Relaxed structures from a DFT study of the reaction O-WF5* + H → O-WF4* + HF (ligand's removal by a hydrogen atom; following O-H* + WF6 → O-WF5* + HF; the grafted W is bonded to one O of the surface) on α-cristobalite SiO2(101) with 4.9 single silanols per nm²

They can include metastable forms, forms that only their symmetry keeps from distorting, and reference structures, such as a clean host or a free molecule. Many lattices were held, and may come from another functional. Learned potentials proposed many of the starting structures, and made any amorphous part.

A slab (5 F, 15 H, 64 O, 32 Si and 1 W atoms), relaxed in r2SCAN+rVV10 with the first 40 atoms held:
117
Lattice="12.8567 0 0 -2.0524 12.6918 0 0 0 25" pbc="T T F"
H 7.08 2.814 6
H 3.353 5.987 6
H -0.375 9.16 6
H 8.755 12.333 6
H 1.73 0.184 6.474
H 10.859 3.357 6.474
H 7.132 6.53 6.474
H 3.405 9.703 6.474
O 5.86 1.102 7.332
O 2.133 4.275 7.332
O 11.262 7.448 7.332
O 7.535 10.621 7.332
Si 6.589 2.542 7.355
Si 2.862 5.715 7.355
Si -0.866 8.888 7.355
Si 8.264 12.061 7.355
Si 2.254 0.295 7.843
O 9.267 0.518 7.774
Si 11.383 3.467 7.843
O 5.539 3.691 7.774
Si 7.656 6.64 7.843
O 1.812 6.864 7.774
Si 3.929 9.813 7.843
O 10.941 10.037 7.774
O 0 2.816 7.898
O 9.129 5.989 7.898
O 5.402 9.162 7.898
O 1.675 12.335 7.898
Si 5.232 0.017 8.345
O 2.383 1.84 8.29
Si 1.505 3.19 8.345
O 11.512 5.013 8.29
Si 10.634 6.363 8.345
O 7.785 8.186 8.29
Si 6.907 9.536 8.345
O 4.058 11.358 8.29
O 7.806 2.577 8.414
O 4.078 5.75 8.414
O 0.351 8.923 8.414
O 9.481 12.096 8.414
Si 1.649 8.063 8.849
Si 10.776 11.24 8.844
Si 9.108 1.719 8.853
O 10.409 2.675 8.865
Si 5.379 4.894 8.853
O 6.681 5.849 8.865
O 2.95 9.023 8.869
O -0.769 12.186 8.869
O 5.244 0.622 9.848
O 1.545 3.831 9.822
O 10.653 7.012 9.822
O 6.947 10.168 9.826
O 8.935 1.131 10.348
O 1.435 7.478 10.34
O 10.536 10.668 10.332
O 5.192 4.325 10.353
O 0.17 2.111 11.24
Si 4.654 0.405 11.331
Si 0.908 3.552 11.273
O 9.275 5.324 11.268
Si 10.03 6.755 11.288
O 5.495 8.513 11.26
Si 6.315 9.909 11.284
O 1.819 11.669 11.367
O -0.141 4.726 11.624
O 5.3 11.122 11.623
O 3.633 1.593 11.703
O 9.005 7.943 11.658
Si 11.081 10.833 11.841
Si 9.47 1.34 11.865
Si 5.728 4.524 11.872
Si 1.972 7.611 11.86
O -0.306 10.151 11.934
O 3.453 7.005 12.006
O 10.942 0.707 12.065
O 7.193 3.88 12.052
O 9.59 2.902 12.24
O 5.848 6.084 12.274
O 2.088 9.182 12.28
Si 1.207 10.519 12.299
O -1.579 12.382 12.262
O 5.842 0.413 12.428
Si 12.485 1.07 12.364
O 2.082 3.6 12.381
Si 8.728 4.265 12.373
O 11.229 6.776 12.373
Si 4.974 7.437 12.36
O 7.477 9.912 12.401
O 8.435 0.566 12.841
Si 3.407 2.777 12.798
O 4.695 3.747 12.844
Si -0.352 5.867 12.759
O 0.955 6.825 12.835
Si 8.806 9.076 12.809
O 10.081 10.074 12.842
Si 5.126 12.247 12.768
O -0.188 1.742 13.834
O 8.836 4.889 13.862
O 5.171 8.029 13.857
O 1.241 11.077 13.861
H 4.93 8.943 14.053
H 9.718 5.07 14.214
O -0.715 5.177 14.183
O 4.933 11.415 14.152
H 0.649 1.579 14.288
O 3.057 2.175 14.261
O 8.679 8.454 14.29
H -0.364 4.297 14.359
H 7.905 7.914 14.483
H 3.738 1.712 14.762
H 4.787 11.886 14.976
F 4.465 0.056 15.564
F -0.174 12.481 15.614
W 1.236 11.283 15.68
F 0.081 9.875 15.91
F 2.707 10.18 15.86
F 1.265 11.498 17.519

A slab (5 F, 15 H, 64 O, 32 Si and 1 W atoms), relaxed in r2SCAN+rVV10 with the first 40 atoms held:
117
Lattice="12.8567 0 0 -2.0524 12.6918 0 0 0 25" pbc="T T F"
H 7.08 2.814 6
H 3.353 5.987 6
H -0.375 9.16 6
H 8.755 12.333 6
H 1.73 0.184 6.474
H 10.859 3.357 6.474
H 7.132 6.53 6.474
H 3.405 9.703 6.474
O 5.86 1.102 7.332
O 2.133 4.275 7.332
O 11.262 7.448 7.332
O 7.535 10.621 7.332
Si 6.589 2.542 7.355
Si 2.862 5.715 7.355
Si -0.866 8.888 7.355
Si 8.264 12.061 7.355
Si 2.254 0.295 7.843
O 9.267 0.518 7.774
Si 11.383 3.467 7.843
O 5.539 3.691 7.774
Si 7.656 6.64 7.843
O 1.812 6.864 7.774
Si 3.929 9.813 7.843
O 10.941 10.037 7.774
O 0 2.816 7.898
O 9.129 5.989 7.898
O 5.402 9.162 7.898
O 1.675 12.335 7.898
Si 5.232 0.017 8.345
O 2.383 1.84 8.29
Si 1.505 3.19 8.345
O 11.512 5.013 8.29
Si 10.634 6.363 8.345
O 7.785 8.186 8.29
Si 6.907 9.536 8.345
O 4.058 11.358 8.29
O 7.806 2.577 8.414
O 4.078 5.75 8.414
O 0.351 8.923 8.414
O 9.481 12.096 8.414
Si 1.646 8.063 8.847
Si 10.776 11.24 8.846
Si 9.108 1.72 8.855
O 10.41 2.675 8.864
Si 5.38 4.895 8.854
O 6.682 5.849 8.865
O 2.951 9.019 8.87
O -0.769 12.186 8.869
O 5.241 0.621 9.847
O 1.546 3.826 9.823
O 10.674 7.015 9.817
O 6.944 10.153 9.835
O 1.409 7.471 10.331
O 10.536 10.669 10.334
O 8.926 1.153 10.356
O 5.198 4.342 10.362
O 0.172 2.094 11.236
O 9.27 5.296 11.203
Si 4.654 0.396 11.333
Si 0.906 3.536 11.271
Si 10.026 6.729 11.262
O 5.482 8.511 11.268
Si 6.313 9.906 11.297
O 1.814 11.662 11.358
O -0.153 4.706 11.614
O 8.987 7.905 11.625
O 5.311 11.122 11.64
O 3.631 1.588 11.7
Si 9.448 1.344 11.881
Si 5.709 4.537 11.888
Si 1.937 7.605 11.852
Si 11.064 10.824 11.852
O 3.417 6.983 11.984
O -0.317 10.158 11.954
O 10.926 0.722 12.066
O 7.184 3.923 12.091
O 9.566 2.906 12.281
O 5.807 6.095 12.32
Si 4.924 7.447 12.347
O 2.062 9.17 12.272
Si 1.201 10.522 12.305
O -1.613 12.37 12.288
O 5.837 0.41 12.427
Si 12.47 1.069 12.369
O 2.075 3.592 12.383
Si 8.731 4.284 12.356
O 11.199 6.739 12.375
O 7.475 9.881 12.417
O 8.42 0.564 12.847
Si 3.398 2.763 12.8
O 4.68 3.746 12.849
Si -0.37 5.839 12.752
O 0.927 6.811 12.831
Si 8.798 9.021 12.793
O 10.057 10.043 12.831
Si 5.111 12.239 12.802
O -0.198 1.764 13.829
O 8.914 5.008 13.807
O 5.021 8.213 13.782
O 1.266 11.09 13.858
H 9.808 4.987 14.178
O -0.734 5.131 14.17
O 8.638 8.32 14.237
O 4.869 11.546 14.239
H 0.611 1.549 14.312
O 3.049 2.166 14.263
H -0.379 4.248 14.329
H 8.593 7.357 14.259
H 5.058 10.605 14.328
H 4.941 7.703 14.592
H 3.716 1.674 14.757
F -0.279 12.41 15.559
F 4.331 0.087 15.657
W 1.181 11.269 15.682
F 0.04 9.83 15.817
F 2.655 10.182 15.911
F 1.093 11.426 17.525

A slab (5 F, 15 H, 64 O, 32 Si and 1 W atoms), relaxed in r2SCAN+rVV10 with the first 40 atoms held:
117
Lattice="12.8567 0 0 -2.0524 12.6918 0 0 0 25" pbc="T T F"
H 7.08 2.814 6
H 3.353 5.987 6
H -0.375 9.16 6
H 8.755 12.333 6
H 1.73 0.184 6.474
H 10.859 3.357 6.474
H 7.132 6.53 6.474
H 3.405 9.703 6.474
O 5.86 1.102 7.332
O 2.133 4.275 7.332
O 11.262 7.448 7.332
O 7.535 10.621 7.332
Si 6.589 2.542 7.355
Si 2.862 5.715 7.355
Si -0.866 8.888 7.355
Si 8.264 12.061 7.355
Si 2.254 0.294 7.843
O 9.266 0.518 7.774
Si 11.383 3.467 7.843
O 5.539 3.691 7.774
Si 7.656 6.64 7.843
O 1.812 6.864 7.774
Si 3.929 9.813 7.843
O 10.942 10.037 7.774
O 0 2.816 7.898
O 9.129 5.989 7.898
O 5.402 9.162 7.898
O 1.675 12.335 7.898
Si 5.232 0.017 8.345
O 2.383 1.84 8.29
Si 1.505 3.19 8.345
O 11.512 5.013 8.29
Si 10.634 6.363 8.345
O 7.785 8.186 8.29
Si 6.907 9.536 8.345
O 4.058 11.358 8.29
O 7.806 2.577 8.414
O 4.078 5.75 8.414
O 0.351 8.923 8.414
O 9.48 12.096 8.414
Si 9.11 1.722 8.847
Si 10.776 11.236 8.849
O 10.41 2.678 8.866
Si 5.379 4.892 8.855
O 6.68 5.849 8.865
Si 1.65 8.065 8.855
O 2.953 9.021 8.867
O -0.773 12.188 8.868
O 5.247 0.638 9.837
O 1.54 3.827 9.827
O 10.668 7.015 9.817
O 6.909 10.173 9.831
O 8.943 1.144 10.348
O 10.525 10.654 10.333
O 5.201 4.307 10.35
O 1.455 7.491 10.352
O 0.144 2.123 11.244
O 9.215 5.337 11.206
Si 4.587 0.395 11.288
Si 0.891 3.56 11.276
Si 10.001 6.752 11.256
O 5.502 8.503 11.289
Si 6.288 9.914 11.294
O 1.757 11.67 11.28
O 3.585 1.606 11.643
O -0.152 4.745 11.618
O 8.977 7.949 11.603
O 5.268 11.12 11.668
Si 11.072 10.818 11.847
Si 9.467 1.376 11.864
Si 5.699 4.513 11.881
Si 1.948 7.668 11.887
O -0.319 10.157 11.956
O 10.921 0.738 12.117
O 7.174 3.896 12.111
O 3.423 7.052 12.09
O 9.579 2.939 12.238
O -1.624 12.375 12.246
O 5.814 6.076 12.259
O 2.056 9.228 12.305
Si 1.187 10.589 12.35
O 5.777 0.423 12.397
Si 12.479 1.076 12.375
O 2.051 3.599 12.404
Si 8.715 4.3 12.354
O 11.164 6.757 12.38
Si 4.958 7.44 12.398
O 7.468 9.958 12.395
Si -0.379 5.887 12.748
Si 5.085 12.323 12.714
O 8.399 0.614 12.818
Si 3.374 2.746 12.781
O 4.661 3.723 12.837
O 0.905 6.867 12.831
Si 8.768 9.066 12.762
O 10.056 10.043 12.839
O -0.152 1.734 13.845
O 8.935 4.99 13.814
O 1.285 11.305 13.8
O 5.09 8.075 13.881
H 0.746 1.672 14.202
O 3.028 2.08 14.221
H 9.837 4.937 14.165
O -0.755 5.198 14.175
O 8.416 8.352 14.177
O 4.89 11.69 14.232
H 8.746 7.458 14.325
H 5.977 8.178 14.251
H -0.291 4.392 14.425
H 3.63 1.426 14.598
H 1.551 10.775 14.559
F 5.162 0.285 15.635
F 3.079 10.38 15.744
W 4.399 11.672 15.998
F 7.699 0.273 16.403
F 5.58 10.33 16.424
F 3.853 11.783 17.765

A slab (5 F, 15 H, 64 O, 32 Si and 1 W atoms), relaxed in r2SCAN+rVV10 with the first 40 atoms held:
117
Lattice="12.8567 0 0 -2.0524 12.6918 0 0 0 27.5" pbc="T T F"
H 7.08 2.814 6
H 3.353 5.987 6
H -0.375 9.16 6
H 8.755 12.333 6
H 1.73 0.184 6.474
H 10.859 3.357 6.474
H 7.132 6.53 6.474
H 3.405 9.703 6.474
O 5.86 1.102 7.332
O 2.133 4.275 7.332
O 11.262 7.448 7.332
O 7.535 10.621 7.332
Si 6.589 2.542 7.355
Si 2.862 5.715 7.355
Si -0.866 8.888 7.355
Si 8.264 12.061 7.355
Si 2.254 0.294 7.843
O 9.266 0.518 7.774
Si 11.383 3.467 7.843
O 5.539 3.691 7.774
Si 7.656 6.64 7.843
O 1.812 6.864 7.774
Si 3.929 9.813 7.843
O 10.942 10.037 7.774
O 0 2.816 7.898
O 9.129 5.989 7.898
O 5.402 9.162 7.898
O 1.675 12.335 7.898
Si 5.232 0.017 8.345
O 2.383 1.84 8.29
Si 1.505 3.19 8.345
O 11.512 5.013 8.29
Si 10.634 6.363 8.345
O 7.785 8.186 8.29
Si 6.907 9.536 8.345
O 4.058 11.358 8.29
O 7.806 2.577 8.414
O 4.078 5.75 8.414
O 0.351 8.923 8.414
O 9.48 12.096 8.414
Si 9.11 1.722 8.847
Si 10.775 11.236 8.85
O 10.41 2.678 8.866
Si 5.378 4.892 8.854
O 6.68 5.849 8.865
Si 1.649 8.064 8.855
O 2.953 9.022 8.867
O -0.774 12.188 8.868
O 5.248 0.638 9.837
O 1.539 3.828 9.826
O 10.67 7.016 9.817
O 6.91 10.172 9.832
O 8.945 1.146 10.349
O 5.2 4.306 10.35
O 10.524 10.653 10.333
O 1.454 7.49 10.352
O 0.148 2.122 11.246
O 9.219 5.336 11.203
Si 4.589 0.397 11.288
Si 0.894 3.56 11.278
Si 10.004 6.752 11.257
O 5.498 8.504 11.289
Si 6.288 9.913 11.295
O 1.756 11.673 11.281
O 3.589 1.608 11.644
O -0.15 4.744 11.622
O 8.98 7.948 11.605
O 5.271 11.122 11.669
Si 11.072 10.816 11.847
Si 9.469 1.378 11.865
Si 5.7 4.513 11.879
Si 1.947 7.669 11.887
O -0.319 10.155 11.953
O 10.923 0.74 12.116
O 7.176 3.898 12.104
O 3.421 7.051 12.092
O 9.581 2.94 12.24
O -1.623 12.373 12.246
O 5.814 6.077 12.254
O 2.057 9.229 12.301
Si 1.187 10.589 12.348
O 5.779 0.423 12.396
Si 12.481 1.075 12.377
O 2.056 3.601 12.403
Si 8.716 4.301 12.351
O 11.167 6.755 12.381
Si 4.956 7.44 12.398
O 7.468 9.952 12.397
Si 5.086 12.324 12.716
O 8.4 0.616 12.819
Si 3.378 2.749 12.782
O 4.666 3.724 12.84
Si -0.377 5.886 12.751
O 0.905 6.869 12.834
Si 8.77 9.063 12.764
O 10.056 10.043 12.842
O -0.149 1.732 13.847
O 8.932 4.995 13.81
O 1.284 11.304 13.799
O 5.09 8.072 13.883
H 0.75 1.673 14.203
O 3.029 2.083 14.22
H 9.831 4.94 14.167
O -0.751 5.197 14.179
O 8.423 8.348 14.18
O 4.893 11.691 14.233
H 8.744 7.449 14.32
H 5.977 8.174 14.252
H -0.299 4.381 14.419
H 3.632 1.432 14.601
H 1.53 10.769 14.56
F 5.16 0.282 15.636
F 3.088 10.372 15.735
W 4.399 11.67 15.998
F 7.694 0.276 16.406
F 5.585 10.334 16.43
F 3.846 11.775 17.763

A slab (5 F, 16 H, 64 O, 32 Si and 1 W atoms, net moment 1 μB), relaxed in r2SCAN+rVV10 with the first 40 atoms held:
118
Lattice="12.8567 0 0 -2.0524 12.6918 0 0 0 27.5" pbc="T T F"
H 7.08 2.814 6
H 3.353 5.987 6
H -0.375 9.16 6
H 8.755 12.333 6
H 1.73 0.184 6.474
H 10.859 3.357 6.474
H 7.132 6.53 6.474
H 3.405 9.703 6.474
O 5.86 1.102 7.332
O 2.133 4.275 7.332
O 11.262 7.448 7.332
O 7.535 10.621 7.332
Si 6.589 2.542 7.355
Si 2.862 5.715 7.355
Si -0.866 8.888 7.355
Si 8.264 12.061 7.355
Si 2.254 0.294 7.843
O 9.266 0.518 7.774
Si 11.383 3.467 7.843
O 5.539 3.691 7.774
Si 7.656 6.64 7.843
O 1.812 6.864 7.774
Si 3.929 9.813 7.843
O 10.942 10.037 7.774
O 0 2.816 7.898
O 9.129 5.989 7.898
O 5.402 9.162 7.898
O 1.675 12.335 7.898
Si 5.232 0.017 8.345
O 2.383 1.84 8.29
Si 1.505 3.19 8.345
O 11.512 5.013 8.29
Si 10.634 6.363 8.345
O 7.785 8.186 8.29
Si 6.907 9.536 8.345
O 4.058 11.358 8.29
O 7.806 2.577 8.414
O 4.078 5.75 8.414
O 0.351 8.923 8.414
O 9.48 12.096 8.414
Si 9.11 1.722 8.848
O 10.41 2.678 8.866
Si 5.378 4.892 8.854
O 6.68 5.849 8.865
Si 1.649 8.064 8.855
O 2.953 9.021 8.867
Si 10.775 11.236 8.85
O -0.773 12.187 8.868
O 5.249 0.638 9.837
O 1.539 3.828 9.826
O 10.673 7.016 9.817
O 6.91 10.171 9.832
O 5.199 4.306 10.35
O 10.521 10.656 10.333
O 8.943 1.149 10.35
O 1.452 7.489 10.352
O 0.148 2.121 11.245
O 9.218 5.336 11.202
Si 4.588 0.396 11.288
Si 0.893 3.56 11.276
Si 10.004 6.752 11.255
O 5.495 8.506 11.29
Si 6.289 9.913 11.296
O 1.755 11.673 11.278
O 3.589 1.608 11.644
O -0.152 4.744 11.619
O 8.98 7.948 11.6
O 5.274 11.124 11.669
Si 11.069 10.817 11.848
Si 9.466 1.382 11.866
Si 5.697 4.515 11.879
Si 1.944 7.668 11.886
O -0.321 10.158 11.947
O 10.92 0.743 12.116
O 7.174 3.9 12.106
O 3.418 7.05 12.089
O 9.578 2.944 12.244
O 5.811 6.079 12.254
O 2.053 9.228 12.3
Si 1.184 10.589 12.345
O -1.628 12.374 12.25
O 5.776 0.421 12.399
Si 12.478 1.077 12.377
O 2.055 3.602 12.402
Si 8.714 4.305 12.352
O 11.165 6.754 12.381
Si 4.952 7.441 12.397
O 7.467 9.949 12.399
Si 5.086 12.325 12.718
O 8.398 0.62 12.82
Si 3.375 2.749 12.781
O 4.663 3.726 12.84
Si -0.38 5.884 12.75
O 0.902 6.867 12.833
Si 8.77 9.059 12.763
O 10.054 10.042 12.841
O -0.154 1.74 13.846
O 8.929 5.004 13.809
O 1.28 11.303 13.797
O 5.082 8.073 13.882
H 0.743 1.676 14.205
O 3.026 2.082 14.22
H 9.828 4.949 14.166
O -0.752 5.19 14.176
O 8.432 8.336 14.177
O 4.895 11.689 14.233
H 8.731 7.428 14.3
H 5.966 8.174 14.256
H -0.317 4.361 14.402
H 3.623 1.424 14.595
H 1.543 10.767 14.553
F 5.171 0.248 15.675
F 3.088 10.338 15.707
W 4.407 11.623 15.998
F 7.706 0.212 16.442
F 5.589 10.27 16.386
F 3.86 11.677 17.768
H 4.795 9.338 19.113

A slab (5 F, 16 H, 64 O, 32 Si and 1 W atoms, net moment 1 μB), relaxed in r2SCAN+rVV10 with the first 40 atoms held:
118
Lattice="12.8567 0 0 -2.0524 12.6918 0 0 0 27.5" pbc="T T F"
H 7.08 2.814 6
H 3.353 5.987 6
H -0.375 9.16 6
H 8.755 12.333 6
H 1.73 0.184 6.474
H 10.859 3.357 6.474
H 7.132 6.53 6.474
H 3.405 9.703 6.474
O 5.86 1.102 7.332
O 2.133 4.275 7.332
O 11.262 7.448 7.332
O 7.535 10.621 7.332
Si 6.589 2.542 7.355
Si 2.862 5.715 7.355
Si -0.866 8.888 7.355
Si 8.264 12.061 7.355
Si 2.254 0.294 7.843
O 9.266 0.518 7.774
Si 11.383 3.467 7.843
O 5.539 3.691 7.774
Si 7.656 6.64 7.843
O 1.812 6.864 7.774
Si 3.929 9.813 7.843
O 10.942 10.037 7.774
O 0 2.816 7.898
O 9.129 5.989 7.898
O 5.402 9.162 7.898
O 1.675 12.335 7.898
Si 5.232 0.017 8.345
O 2.383 1.84 8.29
Si 1.505 3.19 8.345
O 11.512 5.013 8.29
Si 10.634 6.363 8.345
O 7.785 8.186 8.29
Si 6.907 9.536 8.345
O 4.058 11.358 8.29
O 7.806 2.577 8.414
O 4.078 5.75 8.414
O 0.351 8.923 8.414
O 9.48 12.096 8.414
Si 9.11 1.722 8.849
Si 10.775 11.236 8.85
O 10.41 2.678 8.866
Si 5.378 4.893 8.854
O 6.68 5.849 8.865
Si 1.648 8.064 8.854
O 2.953 9.019 8.868
O -0.773 12.187 8.868
O 5.249 0.633 9.839
O 1.544 3.824 9.828
O 10.676 7.019 9.815
O 6.913 10.163 9.835
O 1.438 7.488 10.349
O 10.521 10.656 10.333
O 8.945 1.154 10.354
O 5.198 4.313 10.351
O 0.143 2.116 11.238
O 9.211 5.34 11.19
Si 10.001 6.753 11.25
Si 4.592 0.394 11.292
Si 0.895 3.551 11.276
O 5.475 8.526 11.307
Si 6.282 9.927 11.299
O 1.752 11.672 11.283
O 3.594 1.612 11.638
O -0.151 4.736 11.614
O 8.977 7.949 11.595
O 5.286 11.155 11.65
Si 11.061 10.817 11.849
Si 9.456 1.391 11.874
Si 5.69 4.528 11.881
Si 1.93 7.663 11.882
O -0.329 10.156 11.957
O 10.912 0.754 12.132
O 7.167 3.916 12.113
O 3.403 7.041 12.075
O 9.573 2.956 12.247
Si 8.708 4.316 12.347
O 5.802 6.094 12.256
O 2.041 9.222 12.301
Si 1.179 10.588 12.344
O -1.639 12.374 12.255
O 5.771 0.416 12.407
Si 12.473 1.08 12.377
O 2.047 3.584 12.411
O 11.159 6.745 12.379
Si 4.93 7.449 12.399
O 7.461 9.944 12.404
Si -0.385 5.874 12.745
Si 5.084 12.326 12.736
O 8.385 0.642 12.831
Si 3.381 2.744 12.785
O 4.654 3.739 12.839
O 0.891 6.863 12.834
Si 8.765 9.055 12.762
O 10.046 10.043 12.843
O -0.143 1.749 13.843
O 8.928 5.029 13.799
O 1.288 11.31 13.791
O 5.017 8.065 13.894
H 9.833 4.985 14.145
H 0.761 1.689 14.186
O 3.058 2.069 14.223
O -0.754 5.169 14.169
H 8.677 7.383 14.243
O 8.453 8.32 14.176
O 4.966 11.615 14.216
H 5.886 8.25 14.269
H -0.357 4.309 14.351
H 3.695 1.443 14.597
H 1.386 10.775 14.584
F 5.186 0.375 15.453
W 4.324 11.651 15.942
F 2.846 10.539 16.016
F 5.364 10.177 16.596
F 7.573 0.134 16.684
F 3.938 11.422 18.215
H 4.519 10.685 18.296

A slab (4 F, 15 H, 64 O, 32 Si and 1 W atoms, net moment 1 μB), relaxed in r2SCAN+rVV10 with the first 40 atoms held:
116
Lattice="12.8567 0 0 -2.0524 12.6918 0 0 0 27.5" pbc="T T F"
H 7.08 2.814 6
H 3.353 5.987 6
H -0.375 9.16 6
H 8.755 12.333 6
H 1.73 0.184 6.474
H 10.859 3.357 6.474
H 7.132 6.53 6.474
H 3.405 9.703 6.474
O 5.86 1.102 7.332
O 2.133 4.275 7.332
O 11.262 7.448 7.332
O 7.535 10.621 7.332
Si 6.589 2.542 7.355
Si 2.862 5.715 7.355
Si -0.866 8.888 7.355
Si 8.264 12.061 7.355
Si 2.254 0.294 7.843
O 9.266 0.518 7.774
Si 11.383 3.467 7.843
O 5.539 3.691 7.774
Si 7.656 6.64 7.843
O 1.812 6.864 7.774
Si 3.929 9.813 7.843
O 10.942 10.037 7.774
O 0 2.816 7.898
O 9.129 5.989 7.898
O 5.402 9.162 7.898
O 1.675 12.335 7.898
Si 5.232 0.017 8.345
O 2.383 1.84 8.29
Si 1.505 3.19 8.345
O 11.512 5.013 8.29
Si 10.634 6.363 8.345
O 7.785 8.186 8.29
Si 6.907 9.536 8.345
O 4.058 11.358 8.29
O 7.806 2.577 8.414
O 4.078 5.75 8.414
O 0.351 8.923 8.414
O 9.48 12.096 8.414
Si 9.106 1.719 8.858
O 10.408 2.675 8.865
Si 5.378 4.896 8.858
O 6.682 5.849 8.865
Si 1.654 8.065 8.859
O 2.954 9.024 8.863
Si 10.773 11.236 8.855
O -0.776 12.187 8.865
O 5.252 0.635 9.838
O 1.506 3.824 9.83
O 10.665 7.008 9.818
O 6.962 10.178 9.811
O 10.509 10.664 10.341
O 8.91 1.163 10.364
O 5.182 4.379 10.38
O 1.514 7.486 10.365
O 9.164 5.366 11.222
Si 9.954 6.782 11.24
O 5.388 8.599 11.229
Si 6.232 9.99 11.221
O 1.58 11.796 11.245
Si 4.544 0.44 11.275
O 0.034 2.192 11.274
Si 0.826 3.607 11.276
O 5.239 11.237 11.44
O 8.93 8.002 11.515
O 3.626 1.731 11.579
O -0.173 4.838 11.597
Si 9.346 1.384 11.912
Si 5.621 4.615 11.924
Si 1.888 7.785 11.918
Si 10.978 10.862 11.88
O -0.413 10.229 12.062
O 10.816 0.793 12.188
O 7.09 4.021 12.199
O 1.981 9.365 12.202
O 9.434 2.953 12.286
O 5.728 6.195 12.298
O 3.365 7.238 12.317
O -1.747 12.427 12.255
O 5.681 0.357 12.434
Si 12.375 1.138 12.408
O 1.986 3.636 12.405
Si 8.651 4.357 12.394
O 11.093 6.809 12.387
Si 4.922 7.58 12.393
O 7.363 9.977 12.37
Si 1.099 10.711 12.357
Si -0.429 5.963 12.741
Si 8.669 9.079 12.702
Si 4.999 12.236 12.691
O 8.275 0.588 12.837
Si 3.327 2.802 12.759
O 0.821 6.987 12.831
O 9.939 10.067 12.842
O 4.558 3.852 12.869
O 8.917 5.081 13.831
O 5.368 8.332 13.836
O 1.283 11.403 13.808
O -0.223 1.796 13.872
H 6.333 8.209 14.038
O 8.23 8.247 14.039
O 4.846 11.271 13.996
H 0.682 1.737 14.211
O 2.99 2.037 14.151
H 9.821 5.02 14.178
O -0.79 5.252 14.159
H 8.616 7.371 14.182
H 3.402 1.18 14.323
H -0.329 4.441 14.401
H 1.745 10.842 14.461
F 2.846 9.627 14.985
W 4.74 9.915 15.291
F 6.599 10.056 15.604
F 4.665 8.412 16.358
F 4.253 11.081 16.652

A slab (4 F, 15 H, 64 O, 32 Si and 1 W atoms, net moment 1 μB), relaxed in r2SCAN+rVV10 with the first 40 atoms held:
116
Lattice="12.8567 0 0 -2.0524 12.6918 0 0 0 27.5" pbc="T T F"
H 7.08 2.814 6
H 3.353 5.987 6
H -0.375 9.16 6
H 8.755 12.333 6
H 1.73 0.184 6.474
H 10.859 3.357 6.474
H 7.132 6.53 6.474
H 3.405 9.703 6.474
O 5.86 1.102 7.332
O 2.133 4.275 7.332
O 11.262 7.448 7.332
O 7.535 10.621 7.332
Si 6.589 2.542 7.355
Si 2.862 5.715 7.355
Si -0.866 8.888 7.355
Si 8.264 12.061 7.355
Si 2.254 0.294 7.843
O 9.266 0.518 7.774
Si 11.383 3.467 7.843
O 5.539 3.691 7.774
Si 7.656 6.64 7.843
O 1.812 6.864 7.774
Si 3.929 9.813 7.843
O 10.942 10.037 7.774
O 0 2.816 7.898
O 9.129 5.989 7.898
O 5.402 9.162 7.898
O 1.675 12.335 7.898
Si 5.232 0.017 8.345
O 2.383 1.84 8.29
Si 1.505 3.19 8.345
O 11.512 5.013 8.29
Si 10.634 6.363 8.345
O 7.785 8.186 8.29
Si 6.907 9.536 8.345
O 4.058 11.358 8.29
O 7.806 2.577 8.414
O 4.078 5.75 8.414
O 0.351 8.923 8.414
O 9.48 12.096 8.414
Si 9.106 1.718 8.86
O 10.409 2.674 8.866
Si 5.379 4.891 8.853
O 6.679 5.849 8.864
Si 1.652 8.064 8.85
O 2.95 9.027 8.867
Si 10.782 11.239 8.85
O -0.771 12.193 8.868
O 5.216 0.686 9.807
O 1.523 3.836 9.823
O 10.66 7.015 9.819
O 6.908 10.186 9.823
O 5.196 4.297 10.343
O 1.463 7.482 10.345
O 8.927 1.149 10.366
O 10.608 10.657 10.35
O 9.215 5.352 11.238
Si 4.594 0.499 11.274
O 0.089 2.185 11.265
Si 0.86 3.61 11.273
Si 9.99 6.774 11.263
O 5.467 8.556 11.283
Si 6.26 9.966 11.285
O 1.787 11.747 11.326
O 3.559 1.679 11.625
O -0.158 4.821 11.602
O 8.974 7.985 11.592
O 5.252 11.185 11.625
Si 9.418 1.365 11.901
Si 5.69 4.54 11.87
Si 1.966 7.679 11.873
Si 11.07 10.877 11.885
O 10.891 0.751 12.141
O 7.157 3.916 12.117
O 3.43 7.065 12.107
O 5.829 6.112 12.192
O 2.096 9.265 12.211
O -0.3 10.275 12.153
O 5.81 0.563 12.325
O 9.537 2.933 12.265
Si 1.255 10.615 12.332
O -1.644 12.44 12.258
Si 12.435 1.133 12.396
O 2.017 3.653 12.4
Si 8.697 4.308 12.376
O 11.155 6.811 12.386
Si 4.972 7.467 12.388
O 7.449 9.991 12.381
Si -0.383 5.948 12.749
Si 8.747 9.101 12.749
Si 5.02 12.336 12.741
Si 3.347 2.812 12.781
O 4.632 3.791 12.838
O 0.898 6.938 12.831
O 10.036 10.086 12.839
O 8.381 0.58 12.871
O 8.91 5 13.835
O -0.19 1.777 13.869
O 5.134 8.063 13.878
O 1.539 11.214 13.88
O 4.58 11.626 14.136
H 0.721 1.788 14.198
O 2.992 2.134 14.206
H 9.801 4.929 14.208
O -0.747 5.261 14.176
H 6.025 8.194 14.229
O 8.4 8.387 14.164
H 8.747 7.502 14.328
H 0.759 11.404 14.426
H -0.225 4.51 14.478
H 3.682 1.631 14.675
F 4.921 0.525 15.217
W 3.186 11.327 15.381
F 2.995 9.489 15.482
F 1.579 11.416 16.389
F 4.392 11.285 16.78
